Relaxed structures: Cmcm Y3Ge4(001) on Cmc21 Ge2ON2(100)

4 cells of Y3Ge4(001) on 3 of Ge2ON2(100), with [1-10] along [010]; the film is strained by +1.3% and +0.5% in the plane and −0.5% along its normal. The learned potential PET-MAD placed the film on the substrate, for up to three pairs of terminations. DFT then relaxed up to 6 Å on each side of the interface, with the rest of the substrate held and the rest of the film rigid, and the same atoms of each slab alone.

The interface (80 Ge, 48 N, 24 O and 24 Y atoms), relaxed in r2SCAN+rVV10:
176
Lattice="0 5.7468 0 -15.3273 0 0 0 0 46.08" pbc="T T F"
O -14.892 4.367 6.998
O -9.783 4.367 6.998
O -4.674 4.367 6.998
Ge -15.249 4.793 8.539
Ge -10.14 4.793 8.539
Ge -5.031 4.793 8.539
N -14.54 0.758 9.083
Ge -12.791 0.788 9.144
N -9.431 0.758 9.083
Ge -7.682 0.788 9.144
N -4.322 0.758 9.083
Ge -2.573 0.788 9.144
N -11.94 5.006 9.086
N -6.83 5.006 9.086
N -1.721 5.006 9.086
N -11.944 2.188 9.794
N -6.835 2.188 9.794
N -1.725 2.188 9.794
N -14.56 3.687 9.93
N -9.451 3.687 9.93
N -4.342 3.687 9.93
Ge -15.271 2.041 10.172
Ge -10.162 2.041 10.172
Ge -5.053 2.041 10.172
Ge -12.773 3.785 10.169
Ge -7.664 3.785 10.169
Ge -2.554 3.785 10.169
O -14.924 1.449 11.79
O -9.814 1.449 11.79
O -4.705 1.449 11.79
O -12.313 4.27 11.795
O -7.204 4.27 11.795
O -2.095 4.27 11.795
Ge -15.311 1.98 13.42
Ge -10.202 1.98 13.42
Ge -5.093 1.98 13.42
Ge -12.757 3.767 13.42
Ge -7.648 3.767 13.42
Ge -2.538 3.767 13.42
N -11.995 2.127 13.708
N -6.886 2.127 13.708
N -1.777 2.127 13.708
N -14.55 3.62 13.708
N -9.441 3.62 13.708
N -4.332 3.62 13.708
N -14.55 0.747 14.541
N -9.441 0.747 14.541
N -4.332 0.747 14.541
N -11.995 5 14.541
N -6.886 5 14.541
N -1.777 5 14.541
Ge -12.757 0.894 14.829
Ge -7.648 0.894 14.829
Ge -2.538 0.894 14.829
Ge -15.311 4.853 14.829
Ge -10.202 4.853 14.829
Ge -5.093 4.853 14.829
O -12.311 1.419 16.45
O -7.202 1.419 16.45
O -2.093 1.419 16.45
O -14.866 4.328 16.45
O -9.757 4.328 16.45
O -4.647 4.328 16.45
Ge -12.757 0.894 18.071
Ge -7.648 0.894 18.071
Ge -2.538 0.894 18.071
Ge -15.311 4.853 18.071
Ge -10.202 4.853 18.071
Ge -5.093 4.853 18.071
N -14.55 0.747 18.359
N -9.441 0.747 18.359
N -4.332 0.747 18.359
N -11.995 5 18.359
N -6.886 5 18.359
N -1.777 5 18.359
N -11.995 2.127 19.192
N -6.886 2.127 19.192
N -1.777 2.127 19.192
N -14.55 3.62 19.192
N -9.441 3.62 19.192
N -4.332 3.62 19.192
Ge -15.311 1.98 19.479
Ge -10.202 1.98 19.479
Ge -5.093 1.98 19.479
Ge -12.757 3.767 19.479
Ge -7.648 3.767 19.479
Ge -2.538 3.767 19.479
O -14.918 1.42 21.093
O -9.712 1.444 21.083
O -4.692 1.493 21.128
O -7.194 4.269 21.096
O -2.152 4.277 21.134
O -12.358 4.359 21.081
Ge -10.233 2.04 22.642
Ge -0.044 1.945 22.715
Ge -12.866 3.779 22.66
Ge -7.676 3.79 22.711
Ge -5.084 1.984 22.77
Ge -2.567 3.744 22.759
N -12.032 2.152 22.855
N -1.837 2.061 23.046
N -14.65 3.614 22.96
N -9.486 3.684 22.95
N -6.878 2.19 23.14
N -4.36 3.631 23.138
N -14.561 0.696 23.794
N -12.067 4.942 23.838
N -6.919 5.054 23.78
N -9.594 0.825 23.879
N -4.337 0.77 23.912
Ge -12.77 0.874 23.89
Ge -7.756 0.885 24.072
N -1.872 4.87 24.052
Ge -10.241 4.779 24.294
Ge -5.134 4.896 24.303
Ge -2.511 0.91 24.391
Ge -15.289 4.722 24.388
O -12.27 1.284 25.624
O -7.748 1.342 25.777
Y -9.99 1.416 26.384
Y -2.484 3.947 26.393
Ge -1.124 1.189 26.622
Y -6.21 2.617 26.624
Ge -9.369 4.231 26.58
O -4.024 2.536 26.674
Y -13.837 5.598 26.683
Ge -5.167 5.391 26.843
Ge -12.893 2.721 26.977
Y -3.523 1.285 28.493
Ge -0.799 5.35 28.639
Y -7.465 5.444 28.609
Ge -12.158 1.126 28.786
Ge -8.376 2.467 28.82
Y -15.111 2.606 28.801
Ge -4.606 4.036 28.894
Y -11.155 4.101 28.858
Ge -1.429 1.172 30.708
Ge -12.877 2.606 30.732
Ge -8.976 4.062 30.733
Ge -5.243 5.603 30.69
Y -10.071 1.246 30.949
Y -6.297 2.646 30.913
Y -2.484 4.106 30.905
Y -14.002 5.544 30.896
Ge -7.575 0.267 32.282
Ge -3.743 1.703 32.282
Ge -15.239 3.14 32.282
Ge -11.407 4.577 32.282
Y -1.189 0.723 33.658
Y -12.684 2.16 33.658
Y -8.852 3.596 33.658
Y -5.02 5.033 33.658
Ge -9.96 0.765 33.822
Ge -6.128 2.202 33.822
Ge -2.297 3.639 33.822
Ge -13.792 5.075 33.822
Y -7.763 0.743 35.757
Y -3.932 2.18 35.757
Y -0.1 3.616 35.757
Y -11.595 5.053 35.757
Ge -14.399 0.913 35.865
Ge -10.567 2.35 35.865
Ge -6.735 3.787 35.865
Ge -2.903 5.223 35.865
Ge -9.954 0.748 37.775
Ge -6.123 2.184 37.775
Ge -2.291 3.621 37.775
Ge -13.786 5.058 37.775
Y -1.202 0.77 37.995
Y -12.697 2.207 37.995
Y -8.865 3.644 37.995
Y -5.034 5.081 37.995
Ge -7.798 0.829 39.101
Ge -3.966 2.266 39.101
Ge -0.135 3.702 39.101
Ge -11.63 5.139 39.101

The strained slab of Cmcm Y3Ge4(001) alone (32 Ge and 24 Y atoms), relaxed in r2SCAN+rVV10:
56
Lattice="0 5.7468 0 -15.3273 0 0 0 0 25.6" pbc="T T F"
Ge -1.387 1.172 6.599
Y -10.201 1.306 6.62
Ge -12.883 2.608 6.6
Y -6.37 2.743 6.619
Ge -9.051 4.045 6.6
Y -2.537 4.179 6.62
Ge -5.219 5.482 6.599
Y -14.033 5.616 6.62
Ge -12.318 1.135 8.609
Ge -8.486 2.572 8.609
Ge -4.654 4.008 8.609
Ge -0.823 5.445 8.609
Y -3.597 1.24 8.659
Y -15.092 2.677 8.659
Y -11.261 4.114 8.659
Y -7.429 5.551 8.659
Ge -1.43 1.275 10.668
Ge -12.926 2.712 10.668
Ge -9.094 4.149 10.668
Ge -5.262 5.585 10.667
Y -10.2 1.319 10.82
Y -6.368 2.756 10.82
Y -2.536 4.193 10.82
Y -14.032 5.629 10.82
Ge -7.631 0.32 12.181
Ge -3.799 1.757 12.181
Ge -15.294 3.193 12.181
Ge -11.462 4.63 12.181
Y -1.244 0.776 13.558
Y -12.739 2.213 13.558
Y -8.908 3.65 13.558
Y -5.076 5.086 13.558
Ge -10.016 0.818 13.722
Ge -6.184 2.255 13.722
Ge -2.352 3.692 13.722
Ge -13.848 5.128 13.722
Y -7.819 0.796 15.657
Y -3.987 2.233 15.657
Y -0.155 3.669 15.657
Y -11.651 5.106 15.657
Ge -14.454 0.966 15.765
Ge -10.622 2.403 15.765
Ge -6.791 3.84 15.765
Ge -2.959 5.276 15.765
Ge -10.01 0.801 17.674
Ge -6.178 2.237 17.674
Ge -2.346 3.674 17.674
Ge -13.842 5.111 17.674
Y -1.257 0.824 17.894
Y -12.753 2.26 17.894
Y -8.921 3.697 17.894
Y -5.089 5.134 17.894
Ge -7.854 0.882 19.001
Ge -4.022 2.319 19.001
Ge -0.19 3.756 19.001
Ge -11.685 5.192 19.001

The interface (80 Ge, 48 N, 24 O and 24 Y atoms), relaxed in r2SCAN+rVV10:
176
Lattice="0 5.7468 0 -15.3273 0 0 0 0 46.08" pbc="T T F"
O -14.892 4.367 7.081
O -9.783 4.367 7.081
O -4.674 4.367 7.081
Ge -15.249 4.793 8.621
Ge -10.14 4.793 8.621
Ge -5.031 4.793 8.621
N -14.54 0.758 9.165
Ge -12.791 0.788 9.226
N -9.431 0.758 9.165
Ge -7.682 0.788 9.226
N -4.322 0.758 9.165
Ge -2.573 0.788 9.226
N -11.94 5.006 9.168
N -6.83 5.006 9.168
N -1.721 5.006 9.168
N -11.944 2.188 9.876
N -6.835 2.188 9.876
N -1.725 2.188 9.876
N -14.56 3.687 10.012
N -9.451 3.687 10.012
N -4.342 3.687 10.012
Ge -15.271 2.041 10.254
Ge -10.162 2.041 10.254
Ge -5.053 2.041 10.254
Ge -12.773 3.785 10.251
Ge -7.664 3.785 10.251
Ge -2.554 3.785 10.251
O -14.924 1.449 11.873
O -9.814 1.449 11.873
O -4.705 1.449 11.873
O -12.313 4.27 11.877
O -7.204 4.27 11.877
O -2.095 4.27 11.877
Ge -15.311 1.98 13.502
Ge -10.202 1.98 13.502
Ge -5.093 1.98 13.502
Ge -12.757 3.767 13.502
Ge -7.648 3.767 13.502
Ge -2.538 3.767 13.502
N -11.995 2.127 13.79
N -6.886 2.127 13.79
N -1.777 2.127 13.79
N -14.55 3.62 13.79
N -9.441 3.62 13.79
N -4.332 3.62 13.79
N -14.55 0.747 14.623
N -9.441 0.747 14.623
N -4.332 0.747 14.623
N -11.995 5 14.623
N -6.886 5 14.623
N -1.777 5 14.623
Ge -12.757 0.894 14.911
Ge -7.648 0.894 14.911
Ge -2.538 0.894 14.911
Ge -15.311 4.853 14.911
Ge -10.202 4.853 14.911
Ge -5.093 4.853 14.911
O -12.311 1.419 16.532
O -7.202 1.419 16.532
O -2.093 1.419 16.532
O -14.866 4.328 16.532
O -9.757 4.328 16.532
O -4.647 4.328 16.532
Ge -12.757 0.894 18.153
Ge -7.648 0.894 18.153
Ge -2.538 0.894 18.153
Ge -15.311 4.853 18.153
Ge -10.202 4.853 18.153
Ge -5.093 4.853 18.153
N -14.55 0.747 18.441
N -9.441 0.747 18.441
N -4.332 0.747 18.441
N -11.995 5 18.441
N -6.886 5 18.441
N -1.777 5 18.441
N -11.995 2.127 19.274
N -6.886 2.127 19.274
N -1.777 2.127 19.274
N -14.55 3.62 19.274
N -9.441 3.62 19.274
N -4.332 3.62 19.274
Ge -15.311 1.98 19.562
Ge -10.202 1.98 19.562
Ge -5.093 1.98 19.562
Ge -12.757 3.767 19.562
Ge -7.648 3.767 19.562
Ge -2.538 3.767 19.562
O -9.767 1.442 21.172
O -4.663 1.434 21.185
O -14.883 1.479 21.202
O -12.379 4.34 21.2
O -7.236 4.3 21.168
O -2.138 4.315 21.172
Ge -7.765 3.748 22.75
Ge -10.257 1.971 22.78
Ge -5.16 1.973 22.78
Ge -0.014 2.029 22.809
Ge -12.807 3.791 22.82
Ge -2.587 3.783 22.784
N -12.077 2.096 22.981
N -6.947 2.132 23.047
N -1.819 2.149 23.07
N -9.556 3.642 23.052
N -4.38 3.605 23.088
N -14.608 3.684 23.142
N -6.944 4.954 23.826
N -9.503 0.735 23.911
N -1.831 5.027 23.865
N -4.474 0.745 23.992
Ge -7.698 0.84 24.068
N -14.646 0.855 24.071
Ge -2.635 0.88 24.098
N -12.093 4.94 24.123
Ge -12.801 0.91 24.177
Ge -5.18 4.744 24.328
Ge -0.049 4.852 24.426
Ge -10.169 4.771 24.494
O -12.279 1.727 25.704
O -7.199 1.014 25.796
O -2.529 1.36 25.795
Ge -4.842 3.808 26.705
Y -4.609 0.996 26.753
Y -0.655 1.717 26.835
Y -12.342 3.722 26.775
Ge -15.148 4.532 26.775
Ge -7.241 2.753 26.93
Y -8.573 5.379 27.02
Ge -11.331 0.85 27.112
Ge -9.91 2.74 28.248
Ge -13.653 1.6 28.704
Ge -2.362 0.324 28.809
Ge -6.25 4.72 28.785
Y -3.532 3.473 29.668
Y -15.029 4.82 29.662
Y -7.352 1.992 29.76
Y -11.186 0.508 29.928
Ge -4.628 0.672 29.912
Ge -0.785 2.031 29.915
Ge -12.218 3.436 29.877
Ge -8.554 4.889 29.974
Y -2.408 0.497 31.927
Ge -9.035 0.629 31.927
Y -13.903 1.934 31.927
Ge -5.203 2.066 31.927
Y -10.072 3.371 31.927
Ge -1.371 3.503 31.927
Y -6.24 4.807 31.927
Ge -12.867 4.939 31.927
Ge -4.605 0.533 33.922
Ge -0.774 1.97 33.922
Ge -12.269 3.407 33.922
Ge -8.437 4.843 33.922
Y -11.161 0.492 34.087
Y -7.329 1.929 34.087
Y -3.497 3.365 34.087
Y -14.993 4.802 34.087
Ge -2.214 0.003 35.484
Ge -13.71 1.439 35.484
Ge -9.878 2.876 35.484
Ge -6.046 4.313 35.484
Y -4.763 0.951 36.853
Y -0.932 2.388 36.853
Y -12.427 3.824 36.853
Y -8.595 5.261 36.853
Ge -11.319 0.915 36.996
Ge -7.488 2.352 36.996
Ge -3.656 3.788 36.996
Ge -15.151 5.225 36.996
Y -13.496 0.886 38.961
Y -9.664 2.322 38.961
Y -5.833 3.759 38.961
Y -2.001 5.196 38.961
Ge -6.953 0.945 39.05
Ge -3.122 2.382 39.05
Ge -14.617 3.819 39.05
Ge -10.785 5.255 39.05

The strained slab of Cmcm Y3Ge4(001) alone (32 Ge and 24 Y atoms), relaxed in r2SCAN+rVV10:
56
Lattice="0 5.7468 0 -15.3273 0 0 0 0 25.6" pbc="T T F"
Ge -11.358 0.61 6.599
Ge -7.526 2.045 6.599
Ge -3.693 3.478 6.598
Ge -15.189 4.918 6.598
Y -4.846 0.759 7.109
Y -1.015 2.195 7.108
Y -12.51 3.633 7.108
Y -8.678 5.07 7.108
Ge -13.653 0.899 7.731
Ge -9.821 2.337 7.732
Ge -5.988 3.772 7.728
Ge -2.157 5.207 7.727
Y -11.307 0.472 9.716
Y -7.475 1.91 9.716
Y -3.643 3.346 9.716
Y -15.139 4.782 9.716
Ge -4.763 0.546 9.975
Ge -0.931 1.983 9.975
Ge -12.427 3.42 9.975
Ge -8.595 4.856 9.975
Y -2.56 0.504 11.883
Ge -9.187 0.636 11.882
Y -14.055 1.941 11.883
Ge -5.355 2.073 11.882
Y -10.223 3.377 11.883
Ge -1.523 3.51 11.882
Y -6.391 4.814 11.883
Ge -13.018 4.946 11.882
Ge -4.757 0.54 13.878
Ge -0.925 1.977 13.878
Ge -12.421 3.414 13.878
Ge -8.589 4.85 13.878
Y -11.313 0.499 14.043
Y -7.481 1.936 14.043
Y -3.649 3.372 14.043
Y -15.145 4.809 14.043
Ge -2.366 0.01 15.44
Ge -13.861 1.446 15.44
Ge -10.029 2.883 15.44
Ge -6.198 4.32 15.44
Y -4.915 0.958 16.808
Y -1.083 2.395 16.808
Y -12.579 3.831 16.808
Y -8.747 5.268 16.808
Ge -11.471 0.922 16.951
Ge -7.639 2.358 16.951
Ge -3.808 3.795 16.951
Ge -15.303 5.232 16.951
Y -13.648 0.893 18.917
Y -9.816 2.329 18.917
Y -5.984 3.766 18.917
Y -2.152 5.203 18.917
Ge -7.105 0.952 19.006
Ge -3.273 2.389 19.006
Ge -14.769 3.826 19.006
Ge -10.937 5.262 19.006

The interface (80 Ge, 48 N, 24 O and 24 Y atoms), relaxed in r2SCAN+rVV10:
176
Lattice="0 5.7468 0 -15.3273 0 0 0 0 46.08" pbc="T T F"
O -14.892 4.367 7.03
O -9.783 4.367 7.03
O -4.674 4.367 7.03
Ge -15.249 4.793 8.571
Ge -10.14 4.793 8.571
Ge -5.031 4.793 8.571
N -14.54 0.758 9.115
N -9.431 0.758 9.115
N -4.322 0.758 9.115
N -11.94 5.006 9.118
N -6.83 5.006 9.118
N -1.721 5.006 9.118
Ge -12.791 0.788 9.176
Ge -7.682 0.788 9.176
Ge -2.573 0.788 9.176
N -11.944 2.188 9.826
N -6.835 2.188 9.826
N -1.725 2.188 9.826
N -14.56 3.687 9.962
N -9.451 3.687 9.962
N -4.342 3.687 9.962
Ge -15.271 2.041 10.204
Ge -10.162 2.041 10.204
Ge -5.053 2.041 10.204
Ge -12.773 3.785 10.201
Ge -7.664 3.785 10.201
Ge -2.554 3.785 10.201
O -14.924 1.449 11.823
O -9.814 1.449 11.823
O -4.705 1.449 11.823
O -12.313 4.27 11.827
O -7.204 4.27 11.827
O -2.095 4.27 11.827
Ge -15.311 1.98 13.452
Ge -10.202 1.98 13.452
Ge -5.093 1.98 13.452
Ge -12.757 3.767 13.452
Ge -7.648 3.767 13.452
Ge -2.538 3.767 13.452
N -11.995 2.127 13.74
N -6.886 2.127 13.74
N -1.777 2.127 13.74
N -14.55 3.62 13.74
N -9.441 3.62 13.74
N -4.332 3.62 13.74
N -14.55 0.747 14.573
N -9.441 0.747 14.573
N -4.332 0.747 14.573
N -11.995 5 14.573
N -6.886 5 14.573
N -1.777 5 14.573
Ge -12.757 0.894 14.861
Ge -7.648 0.894 14.861
Ge -2.538 0.894 14.861
Ge -15.311 4.853 14.861
Ge -10.202 4.853 14.861
Ge -5.093 4.853 14.861
O -12.311 1.419 16.482
O -7.202 1.419 16.482
O -2.093 1.419 16.482
O -14.866 4.328 16.482
O -9.757 4.328 16.482
O -4.647 4.328 16.482
Ge -12.757 0.894 18.103
Ge -7.648 0.894 18.103
Ge -2.538 0.894 18.103
Ge -15.311 4.853 18.103
Ge -10.202 4.853 18.103
Ge -5.093 4.853 18.103
N -14.55 0.747 18.391
N -9.441 0.747 18.391
N -4.332 0.747 18.391
N -11.995 5 18.391
N -6.886 5 18.391
N -1.777 5 18.391
N -11.995 2.127 19.224
N -6.886 2.127 19.224
N -1.777 2.127 19.224
N -14.55 3.62 19.224
N -9.441 3.62 19.224
N -4.332 3.62 19.224
Ge -15.311 1.98 19.511
Ge -10.202 1.98 19.511
Ge -5.093 1.98 19.511
Ge -12.757 3.767 19.511
Ge -7.648 3.767 19.511
Ge -2.538 3.767 19.511
O -9.725 1.437 21.106
O -4.587 1.413 21.09
O -14.878 1.479 21.139
O -7.221 4.304 21.128
O -2.117 4.22 21.158
O -12.372 4.298 21.151
Ge -10.176 1.936 22.724
Ge -5.09 1.857 22.707
Ge -7.629 3.688 22.722
Ge -15.274 1.902 22.806
Ge -12.777 3.74 22.776
Ge -2.504 3.67 22.787
N -6.883 2.025 22.899
N -11.964 2.1 22.982
N -1.747 2.033 23.128
N -4.304 3.463 23.101
N -9.415 3.562 23.064
N -14.533 3.537 23.205
N -14.5 0.619 23.845
N -4.374 0.551 23.772
N -9.413 0.685 23.814
N -11.94 4.941 23.916
N -6.878 4.889 23.878
N -1.745 4.889 23.902
Ge -12.726 0.849 24.048
Ge -2.592 0.722 24.063
Ge -7.614 0.816 24.065
Ge -5.092 4.666 24.272
Ge -10.115 4.795 24.272
Ge -15.267 4.728 24.527
O -12.276 1.444 25.714
O -7.243 1.404 25.651
O -2.686 1.073 25.833
Ge -1.001 1.897 26.567
Ge -4.944 3.486 26.608
Ge -9.143 4.282 26.593
Ge -12.671 0.077 26.981
Y -11.665 2.953 27.365
Y -3.847 0.537 27.571
Y -7.71 1.802 27.572
Y -0.011 4.675 27.594
Ge -10.392 0.264 27.946
Ge -2.735 3.363 27.946
Ge -6.662 4.735 27.962
Ge -14.252 1.849 28.118
Ge -2.166 4.862 29.84
Ge -5.969 0.533 29.883
Ge -9.868 1.879 29.91
Ge -13.605 3.402 29.95
Y -1.133 1.83 29.955
Y -4.962 3.288 29.97
Y -8.801 4.634 29.977
Y -12.6 0.361 30.059
Ge -10.413 0.397 31.937
Ge -14.245 1.833 31.937
Ge -2.749 3.27 31.937
Ge -6.581 4.707 31.937
Y -3.858 0.355 32.102
Y -7.689 1.792 32.102
Y -11.521 3.229 32.102
Y -0.026 4.665 32.102
Ge -1.298 1.339 33.472
Ge -5.13 2.776 33.472
Ge -8.962 4.213 33.472
Ge -12.793 5.649 33.472
Y -10.241 0.856 34.856
Y -14.073 2.293 34.856
Y -2.577 3.729 34.856
Y -6.409 5.166 34.856
Ge -3.685 0.823 34.992
Ge -7.517 2.26 34.992
Ge -11.349 3.697 34.992
Ge -15.18 5.133 34.992
Ge -8.118 0.686 37.036
Y -1.508 0.795 37.013
Ge -11.949 2.122 37.036
Y -5.34 2.231 37.013
Ge -0.454 3.559 37.036
Y -9.172 3.668 37.013
Ge -4.286 4.996 37.036
Y -13.004 5.105 37.013
Y -10.224 0.902 39.05
Y -14.056 2.339 39.05
Y -2.56 3.776 39.05
Y -6.392 5.213 39.05
Ge -3.713 0.748 39.06
Ge -7.545 2.184 39.06
Ge -11.377 3.621 39.06
Ge -15.209 5.058 39.06

The strained slab of Cmcm Y3Ge4(001) alone (32 Ge and 24 Y atoms), relaxed in r2SCAN+rVV10:
56
Lattice="0 5.7468 0 -15.3273 0 0 0 0 25.6" pbc="T T F"
Ge -12.579 0.426 6.605
Ge -1.083 1.863 6.605
Ge -4.915 3.3 6.605
Ge -8.747 4.736 6.605
Y -3.834 0.4 7.724
Y -7.666 1.836 7.724
Y -11.498 3.273 7.724
Y -0.002 4.71 7.724
Ge -10.409 0.376 7.913
Ge -14.241 1.813 7.913
Ge -2.746 3.25 7.913
Ge -6.578 4.686 7.913
Ge -5.985 0.494 9.83
Ge -9.816 1.93 9.83
Ge -13.648 3.367 9.83
Ge -2.153 4.804 9.83
Y -12.604 0.351 9.96
Y -1.108 1.788 9.96
Y -4.94 3.225 9.96
Y -8.772 4.661 9.96
Ge -10.404 0.391 11.878
Ge -14.235 1.827 11.878
Ge -2.74 3.264 11.878
Ge -6.572 4.701 11.878
Y -3.848 0.349 12.043
Y -7.68 1.786 12.043
Y -11.512 3.223 12.043
Y -0.016 4.659 12.043
Ge -1.288 1.333 13.413
Ge -5.12 2.77 13.413
Ge -8.952 4.207 13.413
Ge -12.784 5.643 13.413
Y -10.232 0.85 14.797
Y -14.063 2.287 14.797
Y -2.568 3.723 14.797
Y -6.4 5.16 14.797
Ge -3.675 0.817 14.933
Ge -7.507 2.254 14.933
Ge -11.339 3.691 14.933
Ge -15.171 5.127 14.933
Ge -8.108 0.679 16.977
Y -1.499 0.789 16.954
Ge -11.94 2.116 16.977
Y -5.33 2.225 16.954
Ge -0.445 3.553 16.977
Y -9.162 3.662 16.954
Ge -4.276 4.989 16.977
Y -12.994 5.099 16.954
Ge -3.704 0.742 19.001
Y -10.214 0.896 18.991
Ge -7.536 2.178 19.001
Y -14.046 2.333 18.991
Ge -11.367 3.615 19.001
Y -2.55 3.77 18.991
Ge -15.199 5.052 19.001
Y -6.382 5.206 18.991
